Relaxed structures: Cs2LiIrBr6

Films of Cs2LiIrBr6 with (11-20) faces were cut to different thicknesses. Each has the bulk's composition, and bare surfaces. The in-plane lattice was held at the bulk's, and all atoms relaxed.

Cs2LiIrBr6 (P-3m1), relaxed in LDA (SIESTA):
{"group": "P-3m1", "cell": {"a": 7.217, "c": 6.18}, "sites": [["Br", "6i", 0.1634, 0.3267, 0.2697], ["Cs", "2d", "1/3", "2/3", 0.7441], ["Ir", "1b", 0, 0, 0.5], ["Li", "1a", 0, 0, 0]]}

The (11-20) surface of Cs2LiIrBr6 (P-3m1), 7.4 Å film, relaxed in HSE06 (our DFT code):
20
Lattice="6.5314 0 0 0 13.2808 0 0 0 20.2341" pbc="T T F"
Br 1.817 5.651 6.637
Br 4.714 7.63 6.637
Li 0 6.64 8.119
Br 4.714 4.598 8.337
Br 1.817 8.683 8.337
Cs 1.689 2.517 8.391
Ir 3.266 6.64 8.394
Cs 4.842 10.764 8.391
Br 4.742 0.97 10.029
Br 1.789 12.311 10.029
Br 1.789 5.67 10.206
Br 4.742 7.61 10.206
Ir 3.266 0 11.841
Cs 4.842 4.124 11.843
Cs 1.689 9.157 11.843
Br 1.817 2.043 11.898
Br 4.714 11.238 11.898
Li 0 0 12.115
Br 4.714 0.99 13.597
Br 1.817 12.291 13.597

The (11-20) surface of Cs2LiIrBr6 (P-3m1), 7.4 Å film, relaxed in PBEsol (our DFT code):
20
Lattice="6.3867 0 0 0 12.8951 0 0 0 20.2341" pbc="T T F"
Br 1.758 5.475 6.655
Br 4.629 7.42 6.655
Li 0 6.448 8.213
Cs 1.62 2.428 8.43
Br 4.611 4.398 8.352
Ir 3.193 6.448 8.415
Br 1.775 8.497 8.352
Cs 4.766 10.467 8.43
Br 4.66 0.956 10.008
Br 1.727 11.939 10.008
Br 1.727 5.492 10.227
Br 4.66 7.403 10.227
Ir 3.193 0 11.819
Cs 4.766 4.019 11.804
Cs 1.62 8.876 11.804
Br 1.775 2.049 11.882
Br 4.611 10.846 11.882
Li 0 0 12.022
Br 4.629 0.972 13.579
Br 1.758 11.923 13.579

The (11-20) surface of Cs2LiIrBr6 (P-3m1), 7.4 Å film, relaxed in r2SCAN (our DFT code):
20
Lattice="6.433 0 0 0 13.1228 0 0 0 20.2341" pbc="T T F"
Br 1.772 5.572 6.605
Br 4.661 7.551 6.605
Li 0 6.561 8.146
Br 4.652 4.493 8.322
Br 1.781 8.629 8.322
Cs 1.593 2.456 8.395
Ir 3.217 6.561 8.376
Cs 4.84 10.667 8.395
Br 4.694 0.976 10.024
Br 1.739 12.146 10.024
Br 1.739 5.585 10.21
Br 4.694 7.538 10.21
Cs 4.84 4.105 11.839
Cs 1.593 9.017 11.839
Ir 3.217 0 11.858
Br 1.781 2.068 11.912
Br 4.652 11.055 11.912
Li 0 0 12.088
Br 4.661 0.989 13.629
Br 1.772 12.134 13.629

The (11-20) surface of Cs2LiIrBr6 (P-3m1), 7.4 Å film, relaxed in LDA (SIESTA):
20
Lattice="6.1803 0 0 0 12.5021 0 0 0 20.2341" pbc="T T F"
Br 1.675 5.286 6.676
Br 4.505 7.216 6.676
Li 0 6.251 8.289
Br 4.484 4.188 8.369
Ir 3.09 6.251 8.448
Br 1.696 8.314 8.369
Cs 1.52 2.327 8.475
Cs 4.66 10.175 8.475
Br 4.539 0.953 9.956
Br 1.641 11.549 9.956
Br 1.641 5.298 10.278
Br 4.539 7.204 10.278
Ir 3.09 0 11.786
Cs 4.66 3.924 11.759
Cs 1.52 8.578 11.759
Li 0 0 11.945
Br 1.696 2.063 11.865
Br 4.484 10.439 11.865
Br 4.505 0.965 13.558
Br 1.675 11.537 13.558

The (11-20) surface of Cs2LiIrBr6 (P-3m1), 11.2 Å film, relaxed in HSE06 (our DFT code):
30
Lattice="6.5314 0 0 0 13.2808 0 0 0 23.9565" pbc="T T F"
Br 1.809 5.649 6.454
Br 4.723 7.632 6.454
Li 0 6.64 7.96
Br 4.702 4.582 8.206
Ir 3.266 6.64 8.205
Br 1.829 8.698 8.206
Cs 1.685 2.593 8.343
Cs 4.846 10.688 8.343
Br 1.773 5.67 9.989
Br 4.758 7.611 9.989
Br 4.727 0.989 10.2
Br 1.805 12.291 10.2
Li 0 0 11.978
Ir 3.266 0 11.978
Br 1.805 2.028 11.978
Cs 4.749 4.508 11.978
Cs 1.782 8.773 11.978
Br 4.727 11.253 11.978
Br 4.727 0.989 13.757
Br 1.805 12.291 13.757
Br 1.773 5.67 13.968
Br 4.758 7.611 13.968
Cs 1.685 2.593 15.614
Cs 4.846 10.688 15.614
Br 4.702 4.582 15.75
Ir 3.266 6.64 15.751
Br 1.829 8.698 15.75
Li 0 6.64 15.996
Br 1.809 5.649 17.503
Br 4.723 7.632 17.503

The (11-20) surface of Cs2LiIrBr6 (P-3m1), 11.2 Å film, relaxed in PBEsol (our DFT code):
30
Lattice="6.3867 0 0 0 12.8951 0 0 0 23.9565" pbc="T T F"
Br 1.752 5.467 6.545
Br 4.635 7.428 6.545
Li 0 6.448 8.115
Br 4.605 4.388 8.298
Ir 3.193 6.448 8.301
Br 1.782 8.507 8.298
Cs 1.613 2.487 8.422
Cs 4.773 10.408 8.422
Br 1.715 5.486 10.085
Br 4.671 7.41 10.085
Br 4.632 0.987 10.196
Br 1.755 11.908 10.196
Li 0 0 11.978
Ir 3.193 0 11.978
Br 1.752 2.029 11.978
Cs 4.666 4.349 11.978
Cs 1.721 8.546 11.978
Br 4.635 10.866 11.978
Br 4.632 0.987 13.76
Br 1.755 11.908 13.76
Br 1.715 5.486 13.872
Br 4.671 7.41 13.872
Cs 1.613 2.487 15.535
Cs 4.773 10.408 15.535
Br 4.605 4.388 15.658
Ir 3.193 6.448 15.656
Br 1.782 8.507 15.658
Li 0 6.448 15.842
Br 1.752 5.467 17.411
Br 4.635 7.428 17.411

The (11-20) surface of Cs2LiIrBr6 (P-3m1), 11.2 Å film, relaxed in r2SCAN (our DFT code):
30
Lattice="6.433 0 0 0 13.1228 0 0 0 23.9565" pbc="T T F"
Br 1.764 5.568 6.46
Br 4.669 7.555 6.46
Li 0 6.561 8.024
Br 4.642 4.479 8.23
Ir 3.217 6.561 8.228
Br 1.791 8.644 8.23
Cs 1.58 2.52 8.356
Cs 4.853 10.602 8.356
Br 1.728 5.581 10.033
Br 4.705 7.542 10.033
Br 4.669 1.002 10.181
Br 1.764 12.12 10.181
Li 0 0 11.978
Ir 3.217 0 11.978
Br 1.762 2.049 11.978
Cs 4.752 4.438 11.978
Cs 1.681 8.685 11.978
Br 4.671 11.074 11.978
Br 4.669 1.002 13.775
Br 1.764 12.12 13.775
Br 1.728 5.581 13.923
Br 4.705 7.542 13.923
Cs 1.58 2.52 15.601
Cs 4.853 10.602 15.601
Br 4.642 4.479 15.727
Ir 3.217 6.561 15.728
Br 1.791 8.644 15.727
Li 0 6.561 15.932
Br 1.764 5.568 17.497
Br 4.669 7.555 17.497

The (11-20) surface of Cs2LiIrBr6 (P-3m1), 11.2 Å film, relaxed in LDA (SIESTA):
30
Lattice="6.1803 0 0 0 12.5021 0 0 0 23.9565" pbc="T T F"
Br 1.669 5.273 6.633
Br 4.511 7.229 6.633
Li 0 6.251 8.251
Br 4.475 4.175 8.391
Ir 3.09 6.251 8.4
Br 1.706 8.327 8.391
Cs 1.503 2.364 8.511
Cs 4.677 10.138 8.511
Br 4.504 0.99 10.178
Br 1.631 5.286 10.197
Br 4.55 7.216 10.197
Br 1.677 11.512 10.178
Li 0 0 11.978
Ir 3.09 0 11.978
Br 1.669 2.042 11.978
Cs 4.58 4.187 11.978
Cs 1.601 8.316 11.978
Br 4.511 10.46 11.978
Br 4.504 0.99 13.779
Br 1.631 5.286 13.76
Br 4.55 7.216 13.76
Br 1.677 11.512 13.779
Cs 1.503 2.364 15.446
Cs 4.677 10.138 15.446
Br 4.475 4.175 15.566
Ir 3.09 6.251 15.557
Br 1.706 8.327 15.566
Li 0 6.251 15.705
Br 1.669 5.273 17.323
Br 4.511 7.229 17.323

The (11-20) surface of Cs2LiIrBr6 (P-3m1), 14.9 Å film, relaxed in HSE06 (our DFT code):
40
Lattice="6.5314 0 0 0 13.2808 0 0 0 27.6789" pbc="T T F"
Br 1.811 5.656 6.458
Br 4.72 7.624 6.458
Li 0 6.64 7.964
Br 4.705 4.587 8.211
Ir 3.266 6.64 8.215
Br 1.826 8.693 8.211
Cs 1.677 2.58 8.277
Cs 4.854 10.701 8.277
Br 4.731 0.99 10.023
Br 1.774 5.665 10
Br 4.758 7.616 10
Br 1.8 12.29 10.023
Li 0 0 11.833
Ir 3.266 0 11.803
Br 1.803 2.027 11.849
Br 4.729 11.253 11.849
Cs 4.73 4.468 11.938
Cs 1.801 8.813 11.938
Br 4.731 1.01 13.555
Br 1.8 12.271 13.555
Br 1.8 5.631 14.124
Br 4.731 7.65 14.124
Cs 1.801 2.173 15.741
Cs 4.73 11.108 15.741
Br 4.729 4.613 15.83
Li 0 6.64 15.846
Br 1.803 8.668 15.83
Ir 3.266 6.64 15.876
Br 4.758 0.975 17.679
Br 1.8 5.65 17.656
Br 4.731 7.631 17.656
Br 1.774 12.305 17.679
Cs 4.854 4.06 19.402
Cs 1.677 9.22 19.402
Ir 3.266 0 19.464
Br 1.826 2.053 19.468
Br 4.705 11.228 19.468
Li 0 0 19.715
Br 4.72 0.984 21.221
Br 1.811 12.297 21.221

The (11-20) surface of Cs2LiIrBr6 (P-3m1), 14.9 Å film, relaxed in PBEsol (our DFT code):
40
Lattice="6.3867 0 0 0 12.8951 0 0 0 27.6789" pbc="T T F"
Br 1.755 5.474 6.59
Br 4.632 7.421 6.59
Li 0 6.448 8.158
Br 4.608 4.392 8.342
Ir 3.193 6.448 8.35
Br 1.779 8.503 8.342
Cs 1.61 2.474 8.416
Cs 4.777 10.421 8.416
Br 4.638 0.991 10.099
Br 1.715 5.479 10.135
Br 4.672 7.416 10.135
Br 1.748 11.904 10.099
Li 0 0 11.905
Ir 3.193 0 11.879
Br 1.751 2.029 11.927
Br 4.636 10.866 11.927
Cs 4.658 4.321 11.981
Cs 1.729 8.574 11.981
Br 4.636 1.005 13.637
Br 1.751 11.89 13.637
Br 1.751 5.443 14.042
Br 4.636 7.452 14.042
Cs 1.729 2.127 15.697
Cs 4.658 10.768 15.697
Br 4.636 4.418 15.752
Li 0 6.448 15.774
Ir 3.193 6.448 15.8
Br 1.751 8.477 15.752
Br 4.672 0.968 17.544
Br 1.715 11.927 17.544
Br 1.748 5.456 17.58
Br 4.638 7.439 17.58
Ir 3.193 0 19.329
Br 1.779 2.055 19.337
Cs 4.777 3.974 19.263
Cs 1.61 8.922 19.263
Br 4.608 10.84 19.337
Li 0 0 19.521
Br 4.632 0.974 21.089
Br 1.755 11.921 21.089

The (11-20) surface of Cs2LiIrBr6 (P-3m1), 14.9 Å film, relaxed in r2SCAN (our DFT code):
40
Lattice="6.433 0 0 0 13.1228 0 0 0 27.6789" pbc="T T F"
Br 1.767 5.573 6.475
Br 4.666 7.549 6.475
Li 0 6.561 8.036
Br 4.646 4.485 8.242
Ir 3.217 6.561 8.247
Br 1.787 8.638 8.242
Cs 1.579 2.507 8.318
Cs 4.854 10.616 8.318
Br 4.675 1.005 10.053
Br 1.729 5.575 10.055
Br 4.704 7.547 10.055
Br 1.758 12.118 10.053
Li 0 0 11.883
Ir 3.217 0 11.851
Br 1.761 2.05 11.895
Cs 4.748 4.404 11.949
Cs 1.685 8.719 11.949
Br 4.672 11.072 11.895
Br 4.672 1.019 13.624
Br 1.761 12.104 13.624
Br 1.761 5.543 14.055
Br 4.672 7.58 14.055
Cs 1.685 2.158 15.73
Cs 4.748 10.965 15.73
Br 4.672 4.511 15.784
Li 0 6.561 15.796
Ir 3.217 6.561 15.828
Br 1.761 8.612 15.784
Br 4.704 0.986 17.624
Br 1.758 5.556 17.626
Br 4.675 7.567 17.626
Br 1.729 12.137 17.624
Ir 3.217 0 19.432
Br 1.787 2.076 19.437
Cs 4.854 4.054 19.361
Cs 1.579 9.068 19.361
Br 4.646 11.046 19.437
Li 0 0 19.643
Br 4.666 0.988 21.204
Br 1.767 12.135 21.204

The (11-20) surface of Cs2LiIrBr6 (P-3m1), 14.9 Å film, relaxed in LDA (SIESTA):
40
Lattice="6.1803 0 0 0 12.5021 0 0 0 27.6789" pbc="T T F"
Br 1.674 5.277 6.73
Br 4.507 7.225 6.73
Li 0 6.251 8.345
Br 4.481 4.182 8.481
Ir 3.09 6.251 8.5
Br 1.699 8.32 8.481
Cs 1.51 2.351 8.572
Cs 4.67 10.151 8.572
Br 4.514 0.994 10.162
Br 1.667 11.508 10.162
Br 1.631 5.278 10.299
Br 4.549 7.224 10.299
Li 0 0 11.984
Ir 3.09 0 11.959
Br 1.671 2.044 12.013
Cs 4.59 4.17 12.028
Cs 1.59 8.332 12.028
Br 4.51 10.458 12.013
Br 4.507 1.006 13.734
Br 1.673 11.496 13.734
Br 1.673 5.245 13.945
Br 4.507 7.257 13.945
Cs 1.59 2.081 15.651
Br 4.51 4.207 15.666
Li 0 6.251 15.695
Ir 3.09 6.251 15.72
Br 1.671 8.295 15.666
Cs 4.59 10.421 15.651
Br 4.549 0.973 17.38
Br 1.631 11.529 17.38
Br 1.667 5.257 17.517
Br 4.514 7.245 17.517
Cs 4.67 3.9 19.107
Cs 1.51 8.602 19.107
Ir 3.09 0 19.179
Br 1.699 2.069 19.198
Br 4.481 10.433 19.198
Li 0 0 19.334
Br 4.507 0.974 20.949
Br 1.674 11.528 20.949
